Relaxed structures from a DFT study of these cases:
- an O vacancy near the interface of amorphous Al2O3 on amorphous InGaZnO4
- an O vacancy with added Cl near the interface of amorphous Al2O3 on amorphous InGaZnO4

They can include metastable forms and reference structures, such as a clean host or a free molecule. Learned potentials proposed many of the starting structures, and made any amorphous part.

A periodic cell (Al52ClGa20In20O157Zn20, charge +1), relaxed in r2SCAN:
270
Lattice="11 0 0 0 11 0 0 0 25.6374" pbc="T T T"
O 0.283 9.912 0.241
Ga 8.272 3.734 0.322
O 7.585 9.478 0.271
In 2.574 3.962 0.501
O 5.695 7.168 0.63
Zn 6.898 0.245 0.653
Zn 3.584 0.548 0.705
Ga 5.697 5.296 1.091
O 8.962 5.325 1.055
In 3.585 7.519 1.103
In 9.426 9.097 1.112
O 5.898 3.249 1.185
In 10.95 6.138 1.184
O 1.399 7.714 1.151
O 3.842 5.389 1.348
O 3.108 2.231 1.627
O 9.069 2.656 1.611
O 3.381 9.788 1.578
O 0.424 0.963 1.743
Zn 10.977 2.884 1.656
Zn 1.505 9.665 1.814
O 0.915 4.466 2.211
O 5.751 0.324 2.258
Ga 5.843 2.118 2.579
O 9.702 7.518 2.562
O 8.853 10.53 2.613
O 6.422 5.586 2.873
Zn 8.467 5.792 2.91
Ga 10.428 0.316 3.132
O 4.384 7.731 3.105
Ga 2.915 2.057 3.423
In 4.416 9.925 3.425
Zn 8.881 2.857 3.527
O 0.475 9.73 3.489
O 1.141 6.716 3.745
O 7.179 2.042 3.853
O 4.651 2.724 3.89
Zn 5.02 4.734 4.003
Ga 1.37 4.858 3.989
Ga 10.83 7.982 3.966
O 3.038 0.385 4.112
O 9.322 4.572 4.229
Zn 2.953 7.15 4.302
In 6.13 7.379 4.276
O 1.708 2.995 4.382
In 7.583 10.976 4.354
O 10.106 1.51 4.461
O 6.165 9.459 4.45
O 3.238 5.213 4.615
Zn 1.721 10.239 4.936
O 8.008 6.98 5.019
O 3.08 8.882 5.133
Ga 5.761 2.431 5.502
O 6.208 4.238 5.535
Zn 0.127 2.783 5.629
O 10.792 8.168 5.777
O 8.886 10.194 5.806
O 0.819 4.828 5.879
In 8.267 5.04 5.923
O 6.682 0.974 6.075
O 5.194 6.838 6.135
In 2.784 4.035 6.383
O 4.158 2.336 6.581
In 8.749 8.266 6.63
Zn 0.347 6.489 6.651
O 1.038 10.761 6.681
In 4.06 8.352 6.893
In 9.94 0.415 7.101
Zn 2.777 0.919 7.056
O 9.708 2.542 7.093
O 1.497 2.502 7.166
O 9.475 6.32 7.322
Zn 5.67 5.406 7.409
O 4.276 10.444 7.359
O 1.919 7.559 7.495
Ga 0.965 9.145 7.596
O 7.431 4.53 7.791
O 7.032 8.813 7.818
In 6.446 10.856 7.774
O 4.027 4.523 8.052
O 10.242 9.112 8.301
O 8.371 0.433 8.549
Ga 4.391 2.722 8.518
In 8.043 2.65 8.559
O 6.044 1.919 8.696
In 0.187 3.083 8.726
Zn 8.645 5.58 8.95
O 4.251 8.317 9.027
O 3.308 1.206 9.148
O 2.009 9.71 9.196
Ga 3.902 10.232 9.221
O 10.877 1.035 9.259
O 5.966 6.082 9.47
Zn 2.384 7.649 9.477
O 9.464 3.926 9.583
In 6.305 8.145 9.658
O 1.762 3.895 9.822
Zn 1.55 0.429 9.905
Ga 10.088 8.179 9.877
O 8.469 7.254 10.021
O 5.653 10.383 9.987
O 0.52 7.093 10.145
Ga 4.681 5.221 10.403
In 9.336 0.37 10.508
O 4.482 3.376 10.45
Zn 6 1.416 10.603
O 7.915 1.891 10.711
O 3.185 6.364 10.764
Ga 2.781 2.851 11.031
In 1.166 5.43 11.167
O 9.803 9.468 11.214
O 2.002 1.28 11.556
O 10.919 3.699 11.832
Zn 8.133 6.613 11.774
O 3.406 9.271 11.829
In 8.97 3.095 12.023
O 7.734 4.805 12.042
O 5.904 8.251 12.008
Ga 4.164 7.424 12.062
Zn 5.094 10.23 12.21
O 5.143 1.135 12.266
O 5.136 5.702 12.31
O 10.083 1.022 12.532
O 2.475 3.968 12.512
Ga 0.884 1.101 12.985
Ga 9.871 9.021 13.012
Al 6.488 4.928 13.235
O 8.363 7.852 13.201
Al 0.789 3.918 13.325
O 0.785 5.652 13.321
O 0.558 8.287 13.294
Ga 2.308 9.121 13.327
O 7.785 2.018 13.601
O 3.157 7.326 13.56
Ga 5.96 1.913 13.689
Zn 3.792 4.677 13.666
O 5.469 3.661 13.826
Ga 6.652 8.375 13.823
O 1.469 10.697 13.946
O 6.253 10.144 14.055
O 0.982 2.463 14.222
Cl 9.544 4.214 14.428
Al 0.664 6.928 14.456
O 9.516 9.959 14.525
O 7.102 5.721 14.738
In 9.163 1.016 14.772
O 3.049 9.223 15.132
O 10.157 7.181 15.338
O 5.595 7.653 15.268
O 5.302 1.414 15.389
O 4.012 5.68 15.392
Al 3.545 7.504 15.372
Al 8.589 6.373 15.675
O 1.847 6.713 15.713
Al 1.876 10.396 15.723
Al 6.128 10.873 15.674
O 2.979 3.408 15.773
Al 5.686 5.76 15.928
Al 9.796 8.881 15.923
Al 1.262 2.497 16.046
O 7.78 0.217 16.238
O 10.413 1.928 16.239
Al 2.345 5.046 16.206
O 8.14 8.134 16.183
O 2.124 0.998 16.319
Al 4.528 2.733 16.384
O 0.643 4.218 16.431
O 0.375 9.601 16.404
O 5.701 4.084 16.698
Al 9.792 3.56 16.768
O 5.478 9.725 16.821
O 8.765 5.108 16.935
Al 6.519 8.22 16.933
O 8.039 2.742 17.204
O 3.849 7.649 17.302
O 6.532 6.4 17.38
Al 7.242 4.258 17.563
O 2.641 10.141 17.676
Al 7.865 1.099 17.781
O 4.212 1.936 17.918
O 2.541 5.206 17.94
Al 4.12 9.295 17.854
O 1.422 2.51 18.144
Al 0.886 9.54 18.136
Al 2.551 1.033 18.171
Al 2.702 6.872 18.421
O 6.434 0.517 18.636
O 10.169 3.45 18.568
Al 1.084 4.294 18.566
O 1.315 7.902 18.59
O 6.805 8.51 18.691
O 10.14 9.043 18.655
O 9.302 0.785 18.763
O 0.009 5.693 18.849
O 0.807 0.169 18.904
Al 10.84 1.78 18.864
Al 7.173 6.767 19.122
O 7.46 4.688 19.276
Al 10.639 7.381 19.313
Al 9.391 4.994 19.35
O 8.892 6.768 19.392
Al 5.065 1.483 19.467
O 4.537 9.299 19.619
Al 9.45 10.279 19.706
Al 6.359 9.946 19.794
O 3.304 0.829 19.882
O 3.432 6.742 20.01
O 1.802 4.254 20.34
O 5.922 6.351 20.313
O 5.96 2.773 20.435
O 7.954 10.205 20.538
O 0.406 1.881 20.578
Al 0.952 0.146 20.794
Al 6.114 4.591 20.781
Al 4.839 7.728 20.782
O 5.53 0.321 20.876
O 2.031 9.707 20.852
O 9.769 4.65 21.03
O 0.1 7.398 21.028
Al 3.733 10.409 20.972
Al 2.914 5.446 21.078
O 10.402 10.357 21.144
O 6.208 8.74 21.442
Al 1.3 3.014 21.512
O 4.347 4.536 21.614
Al 6.572 1.629 21.814
Al 1.647 8.138 21.803
Al 0.069 5.745 21.899
O 3.621 8.296 22.022
O 1.848 6.277 22.211
Al 7.573 9.596 22.155
O 8.235 2.32 22.256
O 7.159 4.85 22.285
Al 8.817 4.159 22.44
O 2.687 2.427 22.502
O 1.009 0.394 22.595
O 0.5 4.005 22.692
O 3.854 10.917 22.771
Al 4.129 3.356 22.922
Al 10.583 10.209 22.929
O 6.964 0.086 23.009
O 9.034 9.058 23.024
O 5.601 2.398 23.115
O 9.784 5.92 23.154
Al 2.471 0.839 23.342
O 0.734 8.805 23.296
O 5.01 6.441 23.527
Al 4.144 7.915 23.648
Al 6.558 5.763 23.7
Al 5.333 10.824 23.749
Al 9.272 7.449 23.808
Al 8.691 1.7 23.877
O 9.983 0.517 24.209
O 9.303 3.518 24.198
O 7.564 7.157 24.204
O 5.373 9.12 24.264
Al 0.081 3.947 24.365
O 4.059 3.494 24.686
O 2.83 8.042 24.779
O 2.161 0.55 25.007
Al 5.716 2.666 25.013
Al 1.043 8.375 25.036
O 6.676 4.594 25.067
O 5.184 0.832 25.205
O 7.491 1.945 25.179
O 0.993 5.157 25.241
Al 6.574 8.228 25.223
O 10.253 7.667 25.275
O 0.567 2.58 25.359
Al 0.447 0.749 25.518

A periodic cell (Al52ClGa20In20O157Zn20, charge +1), relaxed in r2SCAN:
270
Lattice="11 0 0 0 11 0 0 0 25.6374" pbc="T T T"
O 7.598 9.485 0.247
Ga 8.306 3.739 0.341
O 0.293 9.921 0.251
In 2.588 3.959 0.52
Zn 6.957 0.25 0.718
Zn 3.575 0.547 0.708
O 5.723 7.182 0.664
Ga 5.713 5.3 1.096
O 8.988 5.322 1.092
In 3.599 7.519 1.098
O 1.413 7.724 1.146
In 9.434 9.099 1.087
O 5.89 3.231 1.197
In 10.966 6.147 1.179
O 3.859 5.39 1.345
O 9.093 2.656 1.639
O 3.366 9.816 1.613
O 3.115 2.212 1.657
Zn 10.998 2.894 1.673
O 0.416 0.969 1.771
Zn 1.488 9.653 1.845
O 0.945 4.479 2.189
O 5.832 0.299 2.37
O 9.671 7.533 2.545
O 8.808 10.59 2.523
Ga 5.817 2.125 2.601
O 6.419 5.563 2.88
Zn 8.467 5.803 2.948
Ga 10.381 0.314 3.133
O 4.34 7.707 3.103
Ga 2.875 2.043 3.452
Zn 8.873 2.864 3.546
O 0.418 9.728 3.492
In 4.314 9.897 3.497
O 1.088 6.714 3.723
O 7.168 2.095 3.863
O 4.619 2.71 3.913
Zn 4.999 4.722 3.99
Ga 1.35 4.869 3.986
Ga 10.77 7.976 3.973
O 2.963 0.391 4.198
In 7.423 10.949 4.213
O 1.63 3.003 4.343
O 9.363 4.558 4.258
Zn 2.908 7.127 4.284
In 6.081 7.349 4.294
O 10.093 1.457 4.544
O 6.061 9.417 4.493
O 3.214 5.192 4.601
O 7.966 6.929 5.015
Zn 1.623 10.211 4.997
O 2.989 8.862 5.109
Ga 5.745 2.451 5.526
O 6.186 4.263 5.55
Zn 0.13 2.893 5.641
O 8.78 10.113 5.598
O 10.7 8.144 5.771
O 0.842 4.88 5.906
O 6.656 0.961 6.03
In 8.29 5.013 5.957
O 5.082 6.826 6.111
In 2.791 4.076 6.416
O 4.153 2.379 6.6
In 8.702 8.261 6.627
In 9.78 0.53 6.684
Zn 0.302 6.521 6.713
O 0.866 10.773 6.694
In 3.933 8.322 6.902
Zn 2.768 0.921 7.015
O 1.509 2.517 7.149
O 9.72 2.632 7.07
O 4.207 10.414 7.3
Zn 5.664 5.393 7.353
O 9.422 6.296 7.365
O 1.808 7.648 7.521
Ga 0.811 9.229 7.736
In 6.391 10.86 7.737
O 7.436 4.456 7.801
O 7.002 8.832 7.774
O 4.01 4.531 8.111
O 8.416 0.449 8.364
O 10.092 9.016 8.393
In 8.057 2.602 8.553
Ga 4.347 2.696 8.572
O 6.032 1.921 8.689
In 0.229 3.064 8.731
Zn 8.547 5.561 8.997
O 4.184 8.329 9.035
O 3.285 1.15 9.061
O 1.927 9.742 9.232
Ga 3.858 10.23 9.189
O 5.897 6.11 9.264
O 10.88 1.133 9.457
Zn 2.244 7.678 9.508
O 9.486 3.905 9.637
In 6.279 8.152 9.602
Zn 1.581 0.496 9.948
O 1.736 3.917 9.885
O 5.643 10.408 9.898
Ga 9.905 8.023 9.952
Ga 4.569 5.245 10.181
O 0.401 7.021 10.154
O 8.271 7.133 10.152
In 9.299 0.209 10.37
O 4.418 3.377 10.448
Zn 6.011 1.423 10.591
O 7.956 1.782 10.684
O 3.079 6.366 10.695
Ga 2.735 2.973 11.199
O 9.704 9.384 11.24
In 1.106 5.431 11.275
O 2.103 1.305 11.588
In 9.242 3.1 11.698
O 3.364 9.282 11.74
Zn 7.379 6.367 11.835
O 5.279 5.857 11.935
Ga 4.172 7.455 11.906
O 5.901 8.378 11.95
O 0.157 3.61 12.053
O 5.145 1.122 12.243
O 7.88 4.573 12.23
Zn 5.058 10.23 12.163
O 10.012 1.041 12.558
O 2.619 4.084 12.691
Ga 0.856 1.095 12.906
Ga 9.784 8.83 13.017
O 8.272 7.681 13.188
O 0.688 5.699 13.306
O 0.54 8.26 13.345
Ga 2.297 9.083 13.27
Zn 4.218 4.908 13.362
O 3.277 7.349 13.484
Ga 5.832 1.896 13.704
Al 0.97 3.984 13.666
O 7.688 2.238 13.834
Al 7.357 4.098 13.836
Ga 6.673 8.401 13.778
O 5.626 3.712 13.879
O 1.458 10.661 13.86
O 6.298 10.168 14.041
O 1.065 2.312 14.197
Al 0.695 6.899 14.52
O 9.47 9.885 14.491
Cl 9.561 4.149 14.572
In 9.221 0.99 14.675
O 7.285 5.538 14.959
O 3.109 9.253 15.075
O 4.117 5.691 15.294
Al 3.629 7.531 15.306
O 5.717 7.612 15.251
O 5.324 1.368 15.424
O 10.213 7.155 15.443
O 0.982 4.314 15.594
Al 1.884 10.405 15.614
O 1.984 6.783 15.684
Al 6.196 10.85 15.666
O 3.147 3.324 15.843
Al 5.758 5.724 15.89
Al 8.663 6.364 15.854
Al 9.833 8.883 15.926
Al 1.411 2.523 15.957
Al 2.557 5.033 16.045
O 7.841 0.239 16.222
O 2.128 0.959 16.326
O 10.421 1.954 16.256
O 8.213 8.119 16.296
Al 4.624 2.687 16.447
O 0.411 9.621 16.372
Al 9.561 3.398 16.831
O 5.699 4.089 16.77
O 5.549 9.702 16.813
Al 6.558 8.184 16.95
O 8.834 5.073 17.116
O 7.925 2.744 17.291
O 3.944 7.643 17.28
O 6.586 6.353 17.419
Al 7.193 4.335 17.662
O 2.706 10.13 17.707
Al 7.867 1.06 17.794
O 2.522 5.196 17.825
Al 4.181 9.29 17.845
O 4.256 1.88 17.96
O 1.446 2.607 18.023
Al 2.582 1.016 18.142
Al 0.951 9.552 18.095
Al 2.738 6.86 18.334
O 10.193 3.439 18.523
O 1.356 7.897 18.541
O 6.456 0.483 18.663
O 9.333 0.788 18.746
Al 1.228 4.301 18.692
O 6.816 8.491 18.719
O 10.21 9.066 18.659
O 0.869 0.209 18.847
Al 10.886 1.786 18.782
O 0.101 5.665 18.874
Al 7.219 6.776 19.172
Al 9.441 4.998 19.289
O 8.957 6.775 19.348
Al 10.704 7.389 19.289
O 7.476 4.707 19.364
Al 5.085 1.474 19.506
O 4.565 9.309 19.628
Al 9.487 10.287 19.7
Al 6.388 9.938 19.813
O 3.285 0.853 19.925
O 3.461 6.718 19.95
O 1.923 4.225 20.372
O 5.955 6.367 20.357
O 0.476 1.921 20.501
O 5.977 2.773 20.467
O 7.992 10.202 20.542
Al 1.019 0.182 20.749
Al 6.153 4.601 20.819
Al 4.856 7.744 20.751
O 5.544 0.322 20.898
O 2.063 9.71 20.852
O 9.799 4.665 20.996
O 0.131 7.417 21.013
Al 3.758 10.425 20.978
Al 2.979 5.475 21.097
O 10.458 10.403 21.119
O 6.228 8.755 21.45
Al 1.344 2.993 21.533
O 4.398 4.562 21.661
Al 6.598 1.634 21.84
Al 1.669 8.15 21.795
Al 0.083 5.758 21.876
O 3.64 8.247 22.015
O 1.86 6.275 22.197
Al 7.599 9.606 22.161
O 8.265 2.327 22.267
O 7.195 4.85 22.319
Al 8.864 4.174 22.429
O 2.731 2.444 22.535
O 1.044 0.455 22.556
O 0.5 3.991 22.678
O 3.879 10.905 22.791
Al 10.626 10.245 22.901
O 6.986 0.091 23.021
Al 4.169 3.371 22.956
O 9.075 9.073 23.006
O 9.8 5.932 23.128
O 5.628 2.391 23.151
Al 2.501 0.845 23.347
O 0.774 8.844 23.288
O 5.035 6.43 23.601
Al 6.591 5.76 23.731
Al 4.166 7.906 23.65
Al 9.296 7.462 23.792
Al 5.361 10.821 23.776
Al 8.721 1.717 23.89
O 10.022 0.534 24.2
O 9.332 3.531 24.211
O 7.594 7.166 24.209
O 5.389 9.113 24.264
Al 0.113 3.942 24.365
O 4.085 3.483 24.718
O 2.85 8.056 24.78
O 2.166 0.544 25.005
Al 5.737 2.646 25.047
Al 1.063 8.395 25.031
O 6.71 4.602 25.108
O 7.524 1.947 25.202
O 1.016 5.162 25.231
Al 6.586 8.225 25.227
O 5.216 0.811 25.254
O 10.282 7.672 25.255
O 0.594 2.584 25.375
Al 0.459 0.753 25.536

A periodic cell (Al52ClGa20In20O157Zn20, charge +1), relaxed in r2SCAN:
270
Lattice="11 0 0 0 11 0 0 0 25.6374" pbc="T T T"
O 7.573 9.478 0.245
O 0.289 9.922 0.238
Ga 8.298 3.747 0.312
In 2.577 3.965 0.483
Zn 6.96 0.256 0.707
Zn 3.563 0.561 0.705
O 5.701 7.178 0.65
Ga 5.699 5.3 1.071
O 8.959 5.333 1.086
In 3.583 7.516 1.095
In 9.418 9.105 1.059
O 5.861 3.246 1.173
In 10.94 6.154 1.18
O 1.397 7.725 1.157
O 3.844 5.385 1.34
O 3.101 2.234 1.648
O 9.098 2.672 1.612
Zn 0.004 2.915 1.645
O 3.345 9.833 1.614
O 0.417 0.986 1.744
Zn 1.468 9.661 1.838
O 0.921 4.507 2.198
O 5.823 0.317 2.375
O 8.776 10.633 2.452
Ga 5.785 2.151 2.578
O 9.639 7.559 2.55
O 6.399 5.582 2.862
Zn 8.443 5.832 2.936
Ga 10.348 0.339 3.072
O 4.301 7.719 3.098
Ga 2.843 2.074 3.44
Zn 8.85 2.92 3.5
O 0.382 9.761 3.484
In 4.273 9.916 3.496
O 7.151 2.146 3.826
O 1.048 6.755 3.755
O 4.591 2.742 3.894
Zn 4.965 4.75 3.953
Ga 1.336 4.912 3.984
Ga 10.727 8.019 3.981
In 7.359 10.965 4.122
O 2.932 0.425 4.19
O 9.361 4.59 4.255
Zn 2.872 7.164 4.286
In 6.043 7.36 4.274
O 1.623 3.05 4.351
O 10.091 1.504 4.475
O 6.018 9.424 4.486
O 3.198 5.232 4.599
O 7.931 6.946 5.002
Zn 1.589 10.258 4.991
O 2.951 8.902 5.103
Ga 5.728 2.494 5.485
O 6.166 4.306 5.522
O 8.743 10.112 5.472
Zn 0.117 2.98 5.625
O 10.652 8.195 5.788
O 6.578 0.955 5.934
O 0.842 4.935 5.927
In 8.278 5.039 5.947
O 5.055 6.893 6.113
In 2.786 4.117 6.423
In 9.748 0.593 6.47
O 4.157 2.415 6.602
In 8.644 8.295 6.577
Zn 0.276 6.576 6.717
O 0.803 10.814 6.679
In 3.886 8.377 6.897
Zn 2.743 0.987 7.031
O 9.72 2.676 7.015
O 1.501 2.537 7.125
Zn 5.66 5.456 7.324
O 4.131 10.491 7.291
O 9.391 6.363 7.376
O 1.758 7.738 7.536
In 6.346 10.887 7.652
O 7.418 4.479 7.781
O 7.01 8.879 7.779
Ga 0.77 9.318 7.774
O 8.405 0.488 8.134
O 4.033 4.582 8.078
In 8.074 2.619 8.508
Ga 4.418 2.751 8.538
O 10.066 9.146 8.527
O 6.072 1.918 8.654
In 0.226 3.054 8.725
Zn 8.527 5.566 8.993
O 4.173 8.408 9.021
O 3.298 1.241 9.162
O 5.914 6.18 9.236
Ga 3.857 10.315 9.184
O 1.923 9.811 9.252
O 10.9 1.163 9.526
Zn 2.271 7.76 9.505
O 9.459 3.883 9.606
In 6.27 8.211 9.62
O 1.818 3.893 9.782
O 5.671 10.439 9.82
Ga 9.912 7.997 10.005
In 9.298 10.996 9.977
Zn 1.563 0.489 10.089
O 0.438 7.042 10.13
Ga 4.631 5.293 10.187
O 8.281 7.129 10.17
O 4.531 3.426 10.387
Zn 6.111 1.332 10.565
O 8.062 1.599 10.601
O 3.122 6.42 10.665
Ga 2.856 2.891 11.04
In 1.203 5.437 11.148
O 9.716 9.407 11.247
O 2.1 1.342 11.69
In 9.249 2.956 11.692
O 0.163 3.65 11.84
Zn 7.416 6.32 11.842
O 3.328 9.311 11.81
O 5.318 5.908 11.929
Ga 4.18 7.497 11.924
O 5.866 8.458 11.932
O 5.16 1.165 12.203
O 7.913 4.505 12.193
Zn 4.993 10.277 12.302
O 2.72 4.065 12.497
O 10.074 1.189 12.788
Ga 9.747 8.869 13.023
Ga 0.899 1.14 13.078
O 8.238 7.702 13.154
Al 1.094 3.911 13.3
O 0.857 5.62 13.327
O 0.517 8.231 13.303
Ga 2.257 9.074 13.32
Zn 4.192 4.987 13.383
O 3.284 7.285 13.494
Ga 5.795 1.958 13.691
O 7.654 2.256 13.844
Al 7.383 4.093 13.822
Ga 6.641 8.407 13.769
O 5.617 3.775 13.85
O 1.458 10.67 13.958
O 6.217 10.17 14.053
O 1.166 2.514 14.275
Cl 9.677 4.156 14.5
Al 0.662 6.873 14.472
O 9.457 9.895 14.502
In 9.189 1.031 14.752
O 7.311 5.514 14.951
O 3.051 9.169 15.094
O 5.706 7.589 15.228
Al 3.6 7.461 15.335
O 5.242 1.397 15.39
O 4.085 5.659 15.368
O 10.182 7.151 15.379
O 1.906 6.682 15.674
Al 1.904 10.368 15.72
Al 6.136 10.886 15.675
O 3.021 3.38 15.88
Al 5.762 5.68 15.889
Al 8.65 6.365 15.871
Al 9.823 8.875 15.916
Al 1.336 2.488 16.1
O 7.79 0.245 16.213
Al 2.444 5.031 16.195
O 2.166 0.959 16.336
O 10.475 1.9 16.256
O 8.208 8.124 16.291
Al 4.544 2.713 16.445
O 0.394 9.589 16.403
O 0.696 4.209 16.51
O 5.735 4.036 16.748
Al 9.863 3.525 16.809
O 5.511 9.697 16.799
Al 6.545 8.184 16.928
O 8.88 5.085 17.106
O 8.086 2.738 17.215
O 3.902 7.632 17.285
O 6.59 6.357 17.38
Al 7.279 4.245 17.603
O 2.676 10.099 17.677
Al 7.902 1.088 17.78
O 2.6 5.206 17.939
Al 4.165 9.272 17.854
O 4.249 1.876 17.953
Al 0.914 9.516 18.134
Al 2.583 0.989 18.189
O 1.475 2.475 18.165
Al 2.748 6.866 18.412
Al 1.129 4.283 18.533
O 6.475 0.493 18.645
O 10.224 3.413 18.604
O 1.35 7.882 18.586
O 6.798 8.481 18.697
O 10.18 9.027 18.674
O 9.337 0.76 18.761
O 0.848 0.14 18.913
Al 10.886 1.752 18.87
O 0.059 5.679 18.877
Al 7.197 6.751 19.136
O 7.469 4.662 19.317
Al 9.427 4.981 19.313
Al 10.67 7.366 19.317
O 8.918 6.758 19.388
Al 5.092 1.448 19.493
O 4.563 9.286 19.627
Al 9.479 10.26 19.712
Al 6.388 9.925 19.798
O 3.325 0.794 19.916
O 3.464 6.738 20.011
O 1.845 4.234 20.331
O 5.948 6.338 20.331
O 5.972 2.748 20.46
O 7.982 10.178 20.543
O 0.438 1.853 20.59
Al 0.985 0.125 20.801
Al 6.142 4.574 20.781
Al 4.866 7.717 20.78
O 5.565 0.293 20.893
O 2.05 9.68 20.868
O 9.777 4.652 21.019
O 0.11 7.395 21.037
Al 3.755 10.372 20.996
Al 2.942 5.433 21.066
O 10.426 10.349 21.152
Al 1.328 3.006 21.498
O 6.233 8.722 21.458
O 4.375 4.531 21.627
Al 6.59 1.611 21.826
Al 1.66 8.119 21.803
Al 0.082 5.731 21.879
O 3.65 8.291 22.025
O 1.869 6.263 22.198
Al 7.592 9.589 22.163
O 8.249 2.31 22.264
O 7.173 4.832 22.299
Al 8.834 4.146 22.426
O 2.706 2.417 22.503
O 1.031 0.37 22.608
O 0.514 3.992 22.678
O 3.881 10.91 22.795
Al 4.149 3.341 22.92
Al 10.603 10.2 22.931
O 6.992 0.08 23.033
O 9.054 9.053 23.034
O 5.611 2.364 23.138
O 9.812 5.905 23.158
Al 2.491 0.834 23.342
O 0.748 8.79 23.301
O 5.023 6.435 23.571
Al 6.574 5.754 23.701
Al 4.157 7.913 23.652
Al 9.29 7.437 23.797
Al 5.358 10.825 23.779
Al 8.696 1.692 23.884
O 9.998 0.521 24.216
O 9.315 3.517 24.202
O 7.582 7.147 24.205
Al 0.092 3.964 24.349
O 5.378 9.115 24.268
O 4.068 3.479 24.685
O 2.843 8.05 24.788
O 2.165 0.564 25.008
Al 5.722 2.647 25.026
Al 1.054 8.379 25.037
O 6.695 4.597 25.082
O 7.507 1.949 25.199
O 0.997 5.174 25.234
Al 6.575 8.215 25.214
O 5.21 0.812 25.262
O 10.263 7.665 25.27
O 0.588 2.6 25.355
Al 0.45 0.763 25.511
